Relaxed structures: Fm-3m KF(100) on P21/m PbTi3O7(100)

3 cells of KF(100) on 1 of PbTi3O7(100), with [011] along [010]; the film is strained by +2.1% and −4.2% in the plane and +0.6% along its normal. The learned potential PET-MAD placed the film on the substrate, for up to three pairs of terminations. DFT then relaxed up to 6 Å on each side of the interface, with the rest of the substrate held and the rest of the film rigid, and the same atoms of each slab alone.

The interface (21 F, 21 K, 42 O, 6 Pb and 18 Ti atoms), relaxed in r2SCAN+rVV10:
108
Lattice="3.8079 0 0 0 10.7219 0 0 0 50.4" pbc="T T F"
Pb 2.676 4.617 6.547
O 1.058 6.358 6.892
O 0.904 3.631 7.548
O 0.967 9.135 7.984
O 2.85 0.628 8.111
Ti 0.983 7.157 8.44
Ti 2.87 9.646 8.353
O 2.878 7.548 8.806
Ti 0.921 3.531 9.373
O 0.952 5.494 9.431
O 2.834 3.2 9.516
O 0.935 1.581 9.868
Ti 2.84 1.295 10.009
O 2.861 9.925 10.191
O 0.963 7.807 10.738
Ti 2.865 8.136 11.053
O 0.942 3.971 11.398
Ti 0.963 5.779 11.371
O 2.862 6.202 11.387
O 2.846 1.447 11.869
O 2.856 8.655 12.73
Pb 0.952 0.259 12.973
Pb 2.856 3.487 13.064
O 0.952 5.813 13.307
O 0.952 2.308 14.103
O 2.856 10.488 14.644
O 0.952 8.257 14.689
Ti 2.856 8.668 14.669
Ti 0.952 6.254 15.021
O 2.856 6.673 15.343
O 0.952 4.526 15.844
Ti 0.952 2.537 15.943
O 2.856 2.223 16.107
O 0.952 0.587 16.448
Ti 2.856 0.273 16.612
O 2.856 9.005 16.711
O 0.952 6.858 17.212
Ti 2.856 7.278 17.534
O 0.952 3.043 17.911
Ti 0.952 4.864 17.886
O 2.856 5.274 17.866
O 2.856 0.502 18.452
O 2.856 7.719 19.248
Pb 0.952 10.045 19.491
Pb 2.856 2.55 19.582
O 0.952 4.876 19.825
O 0.952 1.391 20.661
O 2.857 9.563 21.127
O 0.952 7.311 21.194
Ti 2.856 7.733 21.186
Ti 0.952 5.334 21.532
O 2.856 5.718 21.828
O 0.953 3.61 22.431
Ti 0.952 1.637 22.495
O 2.857 1.307 22.638
O 0.953 10.386 22.974
O 2.856 8.074 23.14
Ti 2.856 10.089 23.077
O 0.952 5.934 23.733
Ti 2.857 6.345 24.047
Ti 0.952 3.892 24.441
O 0.952 2.141 24.48
O 2.857 4.373 24.556
O 2.857 10.103 24.913
O 2.857 7.069 25.613
Pb 0.953 8.88 25.568
K 2.857 1.571 26.31
F 0.953 3.953 26.451
F 0.954 10.538 27.537
K 2.858 5.45 27.575
F 0.954 7.211 28.163
K 2.858 8.886 28.219
K 0.956 0.045 30.512
F 2.86 5.267 30.511
F 2.86 1.786 30.622
K 0.956 3.516 30.591
K 0.955 7.07 30.669
F 2.86 8.948 30.701
K 2.86 1.761 33.255
F 0.956 3.548 33.255
K 2.86 5.335 33.255
F 0.956 7.122 33.255
K 2.86 8.909 33.255
F 0.956 10.696 33.255
F 2.86 1.761 35.908
K 0.956 3.548 35.908
F 2.86 5.335 35.908
K 0.956 7.122 35.908
F 2.86 8.909 35.908
K 0.956 10.696 35.908
K 2.86 1.761 38.561
F 0.956 3.548 38.561
K 2.86 5.335 38.561
F 0.956 7.122 38.561
K 2.86 8.909 38.561
F 0.956 10.696 38.561
F 2.864 1.767 41.227
K 0.965 3.556 41.215
F 2.864 5.341 41.227
K 0.965 7.13 41.215
F 2.864 8.915 41.227
K 0.965 10.704 41.215
F 0.956 3.547 43.847
F 0.956 7.121 43.847
F 0.956 10.695 43.847
K 2.86 1.761 43.872
K 2.86 5.335 43.872
K 2.86 8.909 43.872

The strained slab of Fm-3m KF(100) alone (21 F and 21 K atoms), relaxed in r2SCAN+rVV10:
42
Lattice="3.8079 0 0 0 10.7219 0 0 0 30.24" pbc="T T F"
K 2.862 1.77 7.157
F 0.958 3.557 7.175
K 2.862 5.344 7.157
F 0.958 7.131 7.175
K 2.862 8.918 7.157
F 0.958 10.705 7.175
F 2.862 1.771 9.808
K 0.958 3.557 9.815
F 2.862 5.345 9.808
K 0.958 7.131 9.815
F 2.862 8.919 9.808
K 0.958 10.705 9.815
K 2.862 1.77 12.467
F 0.958 3.557 12.467
K 2.862 5.344 12.467
F 0.958 7.131 12.467
K 2.862 8.918 12.467
F 0.958 10.705 12.467
F 2.862 1.77 15.12
K 0.958 3.557 15.12
F 2.862 5.344 15.12
K 0.958 7.131 15.12
F 2.862 8.918 15.12
K 0.958 10.705 15.12
K 2.862 1.77 17.773
F 0.958 3.557 17.773
K 2.862 5.344 17.773
F 0.958 7.131 17.773
K 2.862 8.918 17.773
F 0.958 10.705 17.773
F 2.866 1.776 20.439
K 0.968 3.565 20.427
F 2.866 5.35 20.439
K 0.968 7.139 20.427
F 2.866 8.924 20.439
K 0.968 10.713 20.427
K 2.863 1.77 23.083
F 0.959 3.556 23.059
K 2.863 5.344 23.083
F 0.959 7.13 23.059
K 2.863 8.918 23.083
F 0.959 10.704 23.059
